Relaxed point defects in Bi6TeO12 (R-3)

Each is one defect in a periodic cell, named by the atoms that it adds and removes. Nearby atoms may have rearranged, and its site needn't be the most stable one. Unless it was free, the lattice is the bulk crystal's, which may come from another functional.

Bi in place of one O atom (Bi25O47Te4, charge +1), loosely relaxed in r2SCAN+rVV10:
76
Lattice="-5.2047 9.0149 0 5.2047 9.0149 0 0 6.0099 -12.4231" pbc="T T T"
Bi 2.353 17.717 -12.415
Bi 0.837 9.795 -12.275
Bi -2.293 12.501 -12.313
Bi 1.51 13.723 -12.327
O 1.973 11.642 -11.893
O -0.64 13.909 -11.874
O -1.221 10.599 -11.831
O 3.641 15.368 -11.42
O -4.025 16.174 -11.361
O 0.486 22.487 -11.382
O -0.444 19.587 -10.356
O -1.071 16.859 -10.334
O 1.621 17.733 -10.301
O 0.704 10.097 -9.869
O 1.261 13.398 -9.869
O -1.899 12.41 -9.813
Bi -1.435 10.349 -9.541
Bi 2.332 11.521 -9.42
Bi -0.746 14.222 -9.438
Bi 2.864 15.238 -9.357
Te 0.018 18.051 -9.262
Bi 1.462 7.675 -9.173
Bi -4.414 12.808 -9.22
O -0.665 7.606 -8.94
O 3.923 13.429 -8.829
O -3.206 14.611 -8.828
O 0.494 16.5 -8.189
O -1.545 18.431 -8.193
O 1.098 19.264 -8.178
O -1.014 10.853 -7.258
O -0.36 13.582 -7.27
O 1.661 11.623 -7.236
Bi -1.839 8.42 -7.078
O 2.93 15.296 -6.858
O 1.179 7.277 -6.785
O -4.565 13.095 -6.781
Bi 3.598 13.216 -6.325
Bi -2.876 14.468 -6.319
Te 0.066 12.023 -6.179
Bi 2.987 9.436 -6.061
Bi 0.618 15.699 -6.071
Bi -3.814 10.923 -6.049
O 4.485 10.938 -5.647
O -1.406 16.455 -5.624
O 1.64 17.685 -5.624
Bi 0.243 8.142 -5.064
O -1.507 12.428 -5.122
O 1.193 13.206 -5.133
O 0.548 10.552 -5.004
O 1.668 5.465 -4.206
O -1.201 4.601 -4.15
O 3.299 9.379 -3.639
O -3.909 10.545 -3.636
O 0.631 16.178 -3.572
Bi -3.017 8.632 -3.261
Bi 4.425 11.23 -3.155
Bi -1.558 16.259 -3.189
Te -0.036 5.878 -3.094
Bi -2.23 12.443 -2.973
Bi 1.548 13.874 -2.944
Bi 0.913 10.001 -2.672
O -1.195 10.542 -2.494
O -0.642 13.877 -2.501
O 2.082 11.769 -2.435
O 0.439 4.385 -2.02
O -1.668 6.268 -1.997
O 1.101 7.157 -2
O 4.13 7.835 -1.085
O -3.587 8.662 -1.114
O -0.412 1.579 -1.028
O -1.956 12.388 -0.479
O 1.323 13.589 -0.507
O 0.688 10.323 -0.423
Bi -1.511 10.282 -0.051
Bi -0.764 14.224 -0.104
Te -5.172 9.011 -0.019

Bi in place of one O atom (Bi25O47Te4, charge +3), loosely relaxed in r2SCAN+rVV10:
76
Lattice="-5.2047 9.0149 0 5.2047 9.0149 0 0 6.0099 -12.4231" pbc="T T T"
Te 0.069 6.129 -12.365
Bi 1.468 13.79 -12.372
Bi 0.775 9.834 -12.259
Bi -2.357 12.441 -12.196
O 1.926 11.708 -11.886
O -0.672 13.861 -11.86
O -1.301 10.533 -11.813
O -4.657 13.6 -11.347
O 3.716 15.54 -11.298
O -4.016 16.342 -11.302
O 1.551 17.624 -10.37
O -0.455 19.588 -10.409
O -1.197 16.896 -10.333
O 0.677 10.158 -9.865
O 1.316 13.559 -9.898
O -1.929 12.374 -9.777
Bi -1.491 10.268 -9.456
Bi 2.305 11.618 -9.533
Bi -0.752 14.2 -9.502
Bi 2.821 15.385 -9.288
Te -0.008 18.047 -9.323
Bi -4.47 12.838 -9.236
Bi 1.514 7.76 -9.146
O -3.267 14.666 -8.891
O 3.924 13.57 -8.781
O -0.756 7.889 -8.649
O -1.606 18.49 -8.299
O 1.088 19.223 -8.259
O 0.372 16.493 -8.225
O -0.346 13.405 -7.388
O -0.993 10.653 -7.227
O 1.708 11.552 -7.247
O -4.513 13.052 -6.826
O 1.006 7.111 -6.668
O 2.976 15.352 -6.722
Bi -1.057 8.191 -6.537
Bi -2.725 14.264 -6.534
Bi 3.655 13.239 -6.36
Bi 2.963 9.688 -6.26
Te 0.081 11.956 -6.199
Bi -3.692 10.797 -6.135
Bi 0.72 15.847 -6.123
O -3.276 8.648 -5.816
O 4.559 10.915 -5.7
O -1.59 16.462 -5.622
O -1.536 12.387 -5.2
O 1.16 13.22 -5.208
O 0.558 10.495 -5.049
Bi 1.556 7.565 -4.645
O 1.847 5.484 -4.373
O -1.339 4.562 -4.12
O -3.907 10.506 -3.722
O 3.285 9.327 -3.572
O 0.809 16.295 -3.647
Bi -2.852 8.755 -3.171
Bi 4.417 11.165 -3.191
Te -0.263 5.866 -3.002
Bi -2.299 12.549 -3.03
Bi 1.556 13.803 -3.019
Bi -1.197 16.281 -2.999
Bi 0.764 10.046 -2.794
O -0.657 13.909 -2.555
O -1.292 10.644 -2.539
O 2.027 11.727 -2.518
O 0.369 4.369 -2.056
O 1.008 7.113 -2.001
O -1.795 6.256 -1.941
O -3.568 8.768 -1.084
O -0.375 1.656 -1.007
O 4.161 7.945 -0.969
O 0.628 10.299 -0.512
O -1.989 12.422 -0.526
O 1.283 13.553 -0.533
Bi -1.539 10.327 -0.062
Bi 2.315 11.675 -0.052
Bi -0.776 14.186 -0.113

Bi in place of one O atom (Bi25O47Te4, charge +5), loosely relaxed in r2SCAN+rVV10:
76
Lattice="-5.2047 9.0149 0 5.2047 9.0149 0 0 6.0099 -12.4231" pbc="T T T"
Bi 0.796 9.822 -12.369
Bi -2.336 12.372 -12.353
Bi 1.42 13.716 -12.329
O -0.697 13.782 -11.784
O -1.228 10.548 -11.71
O 1.801 11.629 -11.725
O -4.189 16.143 -11.516
O 0.335 22.387 -11.464
O 3.653 15.35 -11.301
O -0.914 17.128 -10.403
O 1.867 17.818 -10.428
O -0.204 19.792 -10.435
O -2.13 12.283 -9.781
O 1.172 13.473 -9.712
Bi 0.226 7.304 -9.56
Bi -0.9 14.013 -9.47
O 1.513 8.991 -9.404
Bi -1.676 10.262 -9.368
Te 0.305 18.258 -9.424
Bi 2.334 11.473 -9.324
Bi -4.537 12.804 -9.286
Bi 2.509 15.157 -9.199
O -3.543 14.828 -9.122
O 3.67 13.239 -8.821
Bi -2.147 16.792 -8.405
O 1.514 19.362 -8.396
O 0.582 16.684 -8.31
O -1.164 18.789 -8.215
O -0.598 13.507 -7.316
O -1.189 10.792 -7.212
O 1.514 11.618 -7.249
O 3.318 15.435 -7.039
O 1.138 7.424 -6.901
O -4.662 13.221 -6.813
Bi 3.612 13.299 -6.306
Bi -0.807 8.242 -6.197
Te -0.094 12.017 -6.2
Bi -3.103 14.555 -6.229
Bi 0.731 15.991 -6.056
Bi -3.663 10.878 -5.989
O -1.32 16.71 -5.936
Bi 2.828 9.692 -5.847
O -3.2 8.736 -5.689
O 4.444 11.074 -5.583
O 0.964 13.228 -5.154
O 0.398 10.453 -5.102
O -1.715 12.316 -5.129
O -1.165 4.878 -4.167
O 1.515 5.604 -4.147
O -0.473 7.602 -4.146
O 0.546 16.305 -3.772
O 3.185 9.429 -3.686
O -3.957 10.583 -3.69
Bi -1.59 16.265 -3.27
Bi -2.982 8.646 -3.204
Bi 4.395 11.302 -3.211
Te -0.061 6.012 -3.082
Bi 1.421 13.824 -3.038
Bi 0.704 9.862 -2.92
Bi -2.328 12.449 -2.935
O 1.853 11.715 -2.624
O -0.734 13.961 -2.575
O -1.35 10.511 -2.436
O 0.402 4.424 -2.023
O -1.605 6.406 -2.02
O 1.109 7.135 -2.028
O 4.602 10.449 -1.159
O 3.933 7.732 -1.137
O -3.729 8.536 -1.136
O 1.268 13.56 -0.626
O 0.655 10.205 -0.481
O -2.025 12.391 -0.518
Bi 2.313 11.625 -0.254
Bi -0.782 14.265 -0.189
Te 5.096 8.913 -0.127
Bi -1.508 10.315 -0.081

Bi in place of one O atom (Bi25O47Te4, charge -1), loosely relaxed in r2SCAN+rVV10:
76
Lattice="-5.2047 9.0149 0 5.2047 9.0149 0 0 6.0099 -12.4231" pbc="T T T"
Bi -2.323 12.458 -12.279
Bi 1.489 13.706 -12.313
Bi 0.808 9.738 -12.165
O -0.662 13.871 -11.872
O 1.94 11.609 -11.822
O -1.259 10.556 -11.735
O 3.628 15.266 -11.477
O -4.029 16.077 -11.428
O 0.478 22.423 -11.415
O -0.987 16.896 -10.389
O -0.439 19.654 -10.353
O 1.667 17.835 -10.337
O 0.65 10.136 -9.797
O -1.951 12.442 -9.752
O 1.197 13.413 -9.83
Bi -1.508 10.357 -9.455
Bi 2.312 11.563 -9.413
Bi -0.778 14.248 -9.388
Bi 2.834 15.281 -9.373
Te 0.041 18.105 -9.304
Bi 1.509 7.808 -9.201
Bi -4.428 12.883 -9.164
O -0.642 7.538 -9.033
O 3.872 13.436 -8.847
O -3.265 14.733 -8.607
O 0.52 16.562 -8.253
O -1.551 18.465 -8.255
O 1.104 19.322 -8.205
O 1.069 8.543 -7.179
O -1.009 10.989 -7.203
O 1.696 11.77 -7.209
O -0.373 13.679 -7.245
Bi -1.423 8.378 -6.981
O 2.917 15.318 -6.998
O -4.602 13.068 -6.826
Bi 3.576 13.239 -6.307
Bi 2.871 9.511 -6.153
Bi -2.982 14.427 -6.178
Bi -3.767 10.885 -6.052
Te 0.086 12.124 -6.14
Bi 0.634 15.831 -6.12
O -1.464 16.502 -5.79
O -3.41 8.704 -5.69
O 4.55 10.974 -5.629
Bi 0.525 7.621 -5.079
O -1.468 12.536 -5.058
O 1.2 13.378 -5.15
O 0.616 10.709 -4.973
O -1.305 4.571 -4.071
O 1.605 4.91 -4.005
O 0.594 16.239 -3.668
O -3.88 10.485 -3.641
O 3.295 9.341 -3.55
Bi -2.922 8.597 -3.297
Bi 4.431 11.174 -3.194
Bi -1.531 16.248 -3.234
Te -0.031 5.722 -2.994
Bi 0.882 9.932 -2.864
Bi -2.243 12.385 -2.933
Bi 1.545 13.874 -2.942
O -1.252 10.314 -2.469
O 2.028 11.768 -2.489
O -0.663 13.859 -2.479
O 0.292 4.233 -1.866
O -1.644 6.225 -1.937
O 1.192 6.938 -1.918
O -3.587 8.547 -1.161
O -0.413 1.502 -1.068
O 4.138 7.735 -1.135
O 1.304 13.56 -0.494
O 0.7 10.253 -0.442
O -1.97 12.352 -0.422
Bi -1.48 10.228 -0.083
Bi 2.323 11.659 -0.061
Bi -0.784 14.213 -0.115
Te 0.035 17.96 -0.062

Bi in place of one O atom (Bi25O47Te4, charge -3), loosely relaxed in r2SCAN+rVV10:
76
Lattice="-5.2047 9.0149 0 5.2047 9.0149 0 0 6.0099 -12.4231" pbc="T T T"
Bi -2.327 12.496 -12.292
Bi 1.478 13.659 -12.341
Bi 0.745 9.711 -12.112
O -0.644 13.891 -12.057
O 1.867 11.566 -11.853
O -1.298 10.554 -11.737
O 0.466 22.272 -11.574
O 3.67 15.179 -11.469
O -3.996 15.905 -11.387
O -0.975 16.895 -10.37
O 1.762 17.93 -10.399
O -0.516 19.667 -10.384
O -2.056 12.504 -9.882
O 1.218 13.457 -9.916
O 0.561 10.051 -9.79
Bi -1.699 10.459 -9.427
Bi 2.285 11.495 -9.406
Bi -0.73 14.405 -9.324
Bi 2.845 15.156 -9.332
Te 0.015 18.148 -9.291
Bi 1.565 7.873 -9.164
Bi -4.333 13.098 -9.05
O -0.462 7.16 -8.859
O 3.776 13.258 -8.749
O -3.826 11.089 -8.257
O -2.93 14.9 -8.333
O 0.542 15.986 -8.338
O -1.849 18.58 -8.29
O 1.039 8.589 -7.179
O 1.605 11.733 -7.218
O -0.446 13.621 -7.225
Bi -1.311 8.302 -7.065
O -1.077 10.937 -7.12
O 2.93 15.264 -6.931
O 0.58 4.309 -6.786
Bi 3.584 13.187 -6.311
Bi 2.831 9.559 -6.176
Bi 0.684 15.805 -6.202
Bi -3.673 11.015 -6.069
Te 0.04 12.097 -6.109
Bi -2.902 14.565 -6.087
O 1.742 17.809 -5.951
O -1.424 16.583 -5.911
O 4.598 10.993 -5.703
O 1.179 13.344 -5.153
O -1.469 12.531 -4.993
Bi 0.463 7.666 -4.928
O 0.575 10.689 -4.933
O -1.324 4.572 -4.062
O 1.495 4.795 -3.947
O -3.864 10.464 -3.578
O 0.601 16.293 -3.634
O 3.293 9.339 -3.507
Bi -2.908 8.6 -3.304
Bi -1.511 16.255 -3.273
Bi 4.47 11.148 -3.196
Te -0.04 5.661 -2.986
Bi 1.537 13.878 -2.963
Bi -2.255 12.362 -2.88
Bi 0.912 9.949 -2.816
O 2.037 11.793 -2.559
O -0.674 13.866 -2.507
O -1.245 10.28 -2.443
O -1.65 6.265 -2.002
O 1.233 6.816 -1.948
O 0.158 4.184 -1.809
O 4.117 7.714 -1.196
O -3.533 8.519 -1.196
O -0.365 1.446 -1.073
O 1.291 13.555 -0.528
O 0.694 10.323 -0.417
O -1.985 12.332 -0.429
Bi -1.487 10.21 -0.072
Bi 2.362 11.695 -0.06
Bi -0.788 14.228 -0.109
Te 0.056 17.887 -0.088

Bi in place of one O atom (Bi25O47Te4, charge +2, atomic moments summing to 0.9 μB), loosely relaxed in r2SCAN+rVV10:
76
Lattice="-5.2047 9.0149 0 5.2047 9.0149 0 0 6.0099 -12.4231" pbc="T T T"
Bi -2.244 12.508 -12.366
Bi 0.913 9.799 -12.322
Bi 1.529 13.73 -12.327
O -1.138 10.633 -11.893
O 2.032 11.642 -11.906
O -0.618 13.918 -11.881
O 3.62 15.311 -11.42
O -4.013 16.154 -11.349
O 0.522 22.481 -11.341
O -1.055 16.836 -10.313
O 1.603 17.731 -10.297
O -0.446 19.615 -10.334
O 0.798 10.108 -9.91
O 1.316 13.431 -9.876
O -1.841 12.45 -9.849
Bi -1.303 10.41 -9.653
Bi 2.395 11.54 -9.391
Bi -0.689 14.235 -9.405
Bi 2.996 15.196 -9.402
Te -0.015 18.065 -9.278
Bi 1.47 7.702 -9.176
Bi -4.326 12.822 -9.192
O -0.634 7.637 -8.962
O 4.015 13.443 -8.818
O -3.194 14.641 -8.775
O -1.556 18.437 -8.194
O 0.586 16.578 -8.12
O 1.096 19.249 -8.132
Bi -2.43 8.599 -7.482
O -1.086 10.861 -7.329
O 1.629 11.537 -7.236
O -0.353 13.561 -7.243
O 1.243 7.432 -6.652
O -4.604 13.18 -6.695
O -1.903 6.539 -6.325
Bi -2.848 14.52 -6.286
Te 0.032 11.953 -6.198
Bi 3.599 13.29 -6.239
Bi 2.903 9.436 -6.049
Bi -3.902 11.034 -5.927
Bi 0.619 15.689 -5.923
O 1.554 17.757 -5.667
O 4.384 11.009 -5.593
O -1.379 16.414 -5.594
Bi -0.38 8.034 -5.471
O 0.513 10.411 -5.084
O -1.526 12.344 -5.118
O 1.146 13.127 -5.102
O 1.784 5.453 -4.155
O -1.158 4.514 -4.113
O 3.205 9.341 -3.641
O -3.976 10.537 -3.618
O 0.642 16.167 -3.621
Bi -3.003 8.652 -3.233
Bi -1.576 16.227 -3.16
Te 0.037 5.902 -3.115
Bi 4.334 11.211 -3.127
Bi -2.223 12.441 -2.957
Bi 1.549 13.807 -2.93
Bi 0.829 9.88 -2.81
O -1.275 10.454 -2.485
O 1.979 11.677 -2.468
O -0.631 13.872 -2.514
O 0.504 4.408 -2.026
O -1.614 6.348 -2.045
O 1.169 7.185 -2.039
O 4.194 7.785 -1.058
O -3.558 8.654 -1.108
O -0.436 1.524 -1
O 0.708 10.243 -0.489
O -1.894 12.377 -0.487
O 1.35 13.557 -0.528
Bi -1.477 10.25 -0.068
Bi -0.737 14.233 -0.102
Te -5.142 8.987 -0.002
Bi 2.308 11.657 -0.02

Bi in place of one O atom (Bi25O47Te4, charge +4, atomic moments summing to 0.8 μB), loosely relaxed in r2SCAN+rVV10:
76
Lattice="-5.2047 9.0149 0 5.2047 9.0149 0 0 6.0099 -12.4231" pbc="T T T"
Bi 1.476 13.786 -12.352
Te -5.131 15.102 -12.37
Bi 0.792 9.786 -12.216
Bi -2.332 12.437 -12.223
O 1.914 11.692 -11.902
O -0.661 13.882 -11.882
O -1.278 10.521 -11.81
O -4.625 13.568 -11.344
O 3.693 15.463 -11.321
O -4.035 16.292 -11.277
O 1.554 17.636 -10.361
O -0.459 19.593 -10.408
O -1.199 16.895 -10.334
O 1.331 13.579 -9.961
O 0.69 10.16 -9.831
O -1.93 12.392 -9.817
Bi 2.316 11.624 -9.56
Bi -1.485 10.289 -9.457
Bi -0.754 14.221 -9.517
Bi 2.819 15.398 -9.303
Te -0.013 18.051 -9.324
Bi -4.455 12.808 -9.241
Bi 1.51 7.753 -9.134
O 3.938 13.585 -8.759
O -3.213 14.644 -8.817
O -0.77 7.907 -8.667
O -1.639 18.498 -8.325
O 0.349 16.501 -8.22
O 1.06 19.237 -8.246
O -0.39 13.437 -7.382
O 1.712 11.597 -7.252
O -0.993 10.685 -7.221
O -4.518 13.042 -6.841
O 0.979 7.13 -6.698
O 2.939 15.378 -6.741
Bi -1.09 8.222 -6.553
Bi -2.763 14.285 -6.547
Bi 3.674 13.28 -6.404
Bi 2.93 9.774 -6.312
Te 0.07 11.989 -6.186
Bi -3.706 10.804 -6.119
Bi 0.724 15.842 -6.126
O -3.291 8.654 -5.813
O 4.538 10.938 -5.695
O -1.678 16.416 -5.566
O -1.539 12.404 -5.18
O 1.164 13.26 -5.213
O 0.585 10.53 -5.047
Bi 1.527 7.657 -4.697
O 1.56 5.541 -4.281
O -1.232 4.684 -4.155
O -3.91 10.49 -3.707
O 0.787 16.281 -3.65
O 3.279 9.294 -3.53
Bi -2.86 8.722 -3.172
Bi 4.42 11.118 -3.173
Te -0.14 5.779 -2.97
Bi -2.268 12.494 -2.992
Bi 1.567 13.824 -3.011
Bi -1.22 16.243 -3.005
Bi 0.785 10.064 -2.772
O -0.618 13.87 -2.556
O -1.292 10.611 -2.536
O 2.044 11.747 -2.517
O 1.016 7.103 -2.073
O 0.412 4.287 -2.009
O -1.701 6.251 -1.968
O -3.553 8.749 -1.079
O -0.374 1.62 -1.005
O 4.19 7.884 -0.972
O 0.638 10.299 -0.5
O -1.982 12.408 -0.546
O 1.303 13.562 -0.534
Bi -1.534 10.307 -0.058
Bi -0.762 14.18 -0.122
Bi 2.326 11.684 -0.044

Bi in place of one O atom (Bi25O47Te4, charge -2, atomic moments summing to 0.8 μB), loosely relaxed in r2SCAN+rVV10:
76
Lattice="-5.2047 9.0149 0 5.2047 9.0149 0 0 6.0099 -12.4231" pbc="T T T"
Bi -2.33 12.501 -12.294
Bi 1.47 13.653 -12.349
Bi 0.741 9.706 -12.109
O -0.648 13.903 -12.062
O 1.849 11.566 -11.863
O -1.306 10.546 -11.737
O 0.472 22.264 -11.569
O 3.672 15.173 -11.461
O -3.98 15.896 -11.379
O -0.966 16.878 -10.373
O 1.745 17.937 -10.406
O -0.536 19.654 -10.385
O -2.06 12.504 -9.891
O 1.232 13.454 -9.921
O 0.558 10.026 -9.763
Bi -1.704 10.461 -9.439
Bi 2.274 11.491 -9.404
Bi -0.716 14.421 -9.363
Bi 2.869 15.142 -9.33
Te 0.013 18.148 -9.299
Bi 1.572 7.843 -9.168
Bi -4.327 13.109 -9.049
O -0.447 7.138 -8.861
O 3.783 13.241 -8.722
O -3.855 11.096 -8.261
O -2.871 14.877 -8.345
O 0.581 15.955 -8.336
O -1.872 18.567 -8.285
O 1.557 11.746 -7.231
O -0.565 13.626 -7.214
Bi -1.297 8.317 -7.073
O 1.072 8.417 -7.117
O -1.1 10.927 -7.119
O 2.989 15.28 -6.876
O 0.632 4.379 -6.76
Bi 3.622 13.186 -6.312
Bi 2.855 9.55 -6.173
Bi 0.734 15.813 -6.202
Bi -3.677 10.999 -6.073
Te 0.011 12.098 -6.115
Bi -2.734 14.515 -6.13
O 1.765 17.804 -5.973
O -1.383 16.597 -5.9
O 4.598 10.981 -5.716
O 1.144 13.34 -5.164
O -1.537 12.586 -5.037
Bi 0.47 7.74 -4.877
O 0.494 10.692 -4.918
O -1.305 4.548 -4.063
O 1.516 4.883 -3.969
O -3.874 10.45 -3.589
O 0.612 16.285 -3.626
O 3.274 9.341 -3.497
Bi -2.908 8.596 -3.29
Bi -1.515 16.257 -3.267
Bi 4.468 11.137 -3.185
Te -0.045 5.651 -2.993
Bi 1.515 13.884 -2.965
Bi -2.306 12.393 -2.862
Bi 0.884 9.995 -2.781
O 2.028 11.789 -2.567
O -0.688 13.853 -2.509
O -1.257 10.345 -2.442
O -1.658 6.226 -2.003
O 1.194 6.866 -1.98
O 0.215 4.176 -1.825
O -3.521 8.528 -1.186
O -1.074 16.724 -1.191
O -0.36 1.442 -1.062
O 0.689 10.335 -0.465
O 1.284 13.56 -0.544
O -2.02 12.338 -0.432
Bi -1.509 10.216 -0.077
Bi 2.365 11.712 -0.058
Bi -0.795 14.229 -0.106
Te 0.058 17.882 -0.076

Bi in place of one Te atom (Bi25O48Te3, charge -3), loosely relaxed in r2SCAN+rVV10:
76
Lattice="-5.2047 9.0149 0 5.2047 9.0149 0 0 6.0099 -12.4231" pbc="T T T"
Bi 0.784 9.777 -12.309
Bi -2.325 12.451 -12.308
Bi 1.55 13.815 -12.305
O -1.321 10.446 -11.789
O 2.035 11.674 -11.799
O -0.697 13.928 -11.797
O 3.186 15.422 -11.311
O -3.853 16.59 -11.33
O 0.635 22.072 -11.324
O -1.111 16.858 -10.333
O 1.559 17.655 -10.341
O -0.464 19.575 -10.332
O 1.262 13.531 -9.856
O 0.666 10.185 -9.836
O -1.948 12.35 -9.833
Bi 2.294 11.625 -9.453
Bi -0.806 14.204 -9.457
Bi -1.5 10.226 -9.447
Te -0.005 18.03 -9.282
Bi 1.563 7.846 -9.212
Bi -4.408 12.754 -9.206
Bi 2.836 15.458 -9.198
O -3.312 14.68 -8.869
O -0.642 7.81 -8.839
O 3.943 13.554 -8.816
O 0.408 16.464 -8.21
O -1.57 18.444 -8.206
O 1.141 19.184 -8.222
O -1.143 10.885 -7.288
O 1.556 11.594 -7.285
O -0.394 13.579 -7.292
O 1.26 7.486 -6.671
O -4.564 13.214 -6.652
O 3.296 15.369 -6.629
Bi -0.769 8.183 -6.344
Bi 3.701 13.263 -6.338
Bi -2.939 14.609 -6.348
Te 0.001 12.02 -6.214
Bi 2.941 9.431 -6.081
Bi -3.699 10.775 -6.09
Bi 0.772 15.855 -6.085
O -3.295 8.669 -5.797
O 4.567 10.825 -5.775
O -1.257 16.555 -5.755
O 0.395 10.461 -5.136
O -1.554 12.445 -5.143
O 1.145 13.154 -5.14
O -1.138 4.853 -4.205
O 1.572 5.597 -4.221
O -0.408 7.574 -4.217
O 3.315 9.359 -3.555
O -3.941 10.484 -3.609
O 0.644 16.228 -3.586
Bi -2.833 8.581 -3.229
Bi 4.41 11.286 -3.222
Bi -1.561 16.192 -3.217
Te 0.007 6.009 -3.145
Bi 0.809 9.834 -2.972
Bi -2.292 12.413 -2.975
Bi 1.502 13.814 -2.981
O -1.259 10.507 -2.571
O 1.951 11.689 -2.594
O -0.664 13.852 -2.591
O 0.469 4.465 -2.095
O -1.558 6.38 -2.086
O 1.11 7.184 -2.094
O -0.638 1.974 -1.103
O 3.853 7.441 -1.098
O -3.176 8.616 -1.116
O 0.702 10.108 -0.632
O -2.035 12.364 -0.63
O 1.323 13.596 -0.64
Bi -1.548 10.222 -0.123
Bi 2.327 11.59 -0.121
Bi -0.783 14.261 -0.12
Bi -5.203 9.014 -0.006

Bi in place of one Te atom (Bi25O48Te3, charge -1), relaxed in r2SCAN+rVV10:
76
Lattice="-5.2047 9.0149 0 5.2047 9.0149 0 0 6.0099 -12.4231" pbc="T T T"
Bi 0.777 9.826 -12.311
Bi -2.286 12.438 -12.309
Bi 1.519 13.796 -12.314
O 1.958 11.676 -11.868
O -0.664 13.869 -11.855
O -1.284 10.502 -11.843
O 3.447 15.429 -11.305
O -3.957 16.344 -11.32
O 0.51 22.299 -11.313
O -1.125 16.865 -10.376
O 1.565 17.641 -10.386
O -0.442 19.585 -10.38
O 1.274 13.531 -9.864
O 0.664 10.177 -9.849
O -1.948 12.359 -9.837
Bi -1.498 10.241 -9.439
Bi 2.28 11.618 -9.444
Bi -0.789 14.196 -9.444
Te -0.001 18.031 -9.316
Bi 1.535 7.802 -9.181
Bi -4.421 12.806 -9.177
Bi 2.896 15.446 -9.172
O -0.644 7.835 -8.778
O 3.931 13.534 -8.759
O -3.28 14.674 -8.793
O 1.136 19.189 -8.255
O 0.422 16.469 -8.247
O -1.567 18.433 -8.241
O -1.115 10.85 -7.285
O 1.57 11.638 -7.29
O -0.442 13.572 -7.29
O 1.271 7.497 -6.717
O -4.558 13.198 -6.697
O 3.285 15.372 -6.682
Bi -0.768 8.186 -6.326
Bi 3.7 13.262 -6.319
Bi -2.936 14.607 -6.328
Te 0.001 12.02 -6.214
Bi 2.937 9.432 -6.099
Bi -3.696 10.778 -6.108
Bi 0.771 15.854 -6.102
O -3.28 8.667 -5.748
O 4.561 10.839 -5.731
O -1.267 16.543 -5.712
O 0.443 10.469 -5.138
O -1.567 12.403 -5.137
O 1.118 13.189 -5.143
O -1.137 4.853 -4.173
O 1.567 5.604 -4.185
O -0.419 7.573 -4.181
O -3.93 10.503 -3.668
O 0.648 16.203 -3.651
O 3.285 9.364 -3.632
Bi -2.891 8.591 -3.254
Bi 4.423 11.23 -3.25
Bi -1.53 16.235 -3.246
Te 0.002 6.01 -3.113
Bi 0.789 9.841 -2.983
Bi -2.278 12.421 -2.982
Bi 1.501 13.798 -2.99
O -1.274 10.507 -2.566
O 1.948 11.68 -2.589
O -0.662 13.861 -2.577
O 1.124 7.175 -2.051
O 0.441 4.456 -2.045
O -1.566 6.402 -2.044
O -0.509 1.734 -1.116
O 3.972 7.686 -1.109
O -3.438 8.611 -1.122
O 0.666 10.168 -0.573
O -1.962 12.363 -0.561
O 1.285 13.539 -0.583
Bi -1.522 10.244 -0.113
Bi 2.286 11.6 -0.12
Bi -0.775 14.217 -0.117
Bi -5.201 9.013 -0.002

Bi in place of one Te atom (Bi25O48Te3, charge -2, atomic moments summing to 0.9 μB), relaxed in r2SCAN+rVV10:
76
Lattice="-5.2047 9.0149 0 5.2047 9.0149 0 0 6.0099 -12.4231" pbc="T T T"
Bi 0.778 9.805 -12.31
Bi -2.301 12.446 -12.31
Bi 1.535 13.801 -12.313
O -1.294 10.483 -11.821
O 1.984 11.677 -11.839
O -0.677 13.887 -11.831
O 3.315 15.427 -11.296
O -3.899 16.464 -11.314
O 0.565 22.185 -11.306
O -1.122 16.865 -10.361
O 1.562 17.644 -10.371
O -0.448 19.581 -10.364
O 1.268 13.534 -9.857
O 0.669 10.177 -9.841
O -1.951 12.353 -9.832
Bi -1.496 10.232 -9.44
Bi 2.286 11.623 -9.447
Bi -0.799 14.198 -9.448
Te -0.002 18.031 -9.304
Bi 1.551 7.825 -9.187
Bi -4.416 12.778 -9.183
Bi 2.864 15.452 -9.177
O -0.642 7.822 -8.796
O 3.935 13.543 -8.774
O -3.296 14.675 -8.816
O 0.409 16.465 -8.238
O -1.565 18.447 -8.232
O 1.146 19.183 -8.248
O -1.12 10.86 -7.288
O 1.564 11.627 -7.29
O -0.429 13.571 -7.293
O 1.264 7.486 -6.68
O -4.565 13.209 -6.66
O 3.296 15.371 -6.641
Bi -0.767 8.184 -6.33
Bi 3.697 13.262 -6.323
Bi -2.937 14.605 -6.334
Te 0.001 12.02 -6.214
Bi 2.939 9.433 -6.093
Bi -3.695 10.777 -6.104
Bi 0.77 15.854 -6.098
O -3.292 8.668 -5.787
O 4.568 10.828 -5.768
O -1.26 16.553 -5.748
O 0.431 10.469 -5.135
O -1.561 12.413 -5.137
O 1.124 13.179 -5.141
O -1.145 4.857 -4.179
O 1.566 5.592 -4.195
O -0.407 7.575 -4.19
O -3.933 10.495 -3.653
O 3.3 9.363 -3.611
O 0.645 16.216 -3.633
Bi -2.86 8.586 -3.25
Bi 4.418 11.26 -3.245
Bi -1.547 16.214 -3.24
Te 0.003 6.008 -3.123
Bi 0.801 9.841 -2.98
Bi -2.283 12.415 -2.981
Bi 1.499 13.806 -2.988
O -1.267 10.504 -2.571
O 1.953 11.686 -2.594
O -0.666 13.861 -2.586
O 0.449 4.459 -2.062
O -1.561 6.396 -2.057
O 1.122 7.175 -2.066
O -0.566 1.852 -1.122
O 3.907 7.57 -1.114
O -3.312 8.613 -1.131
O 0.68 10.15 -0.597
O -1.985 12.362 -0.59
O 1.296 13.558 -0.607
Bi -1.536 10.237 -0.114
Bi 2.302 11.593 -0.118
Bi -0.776 14.236 -0.118
Bi -5.204 9.014 -0.002
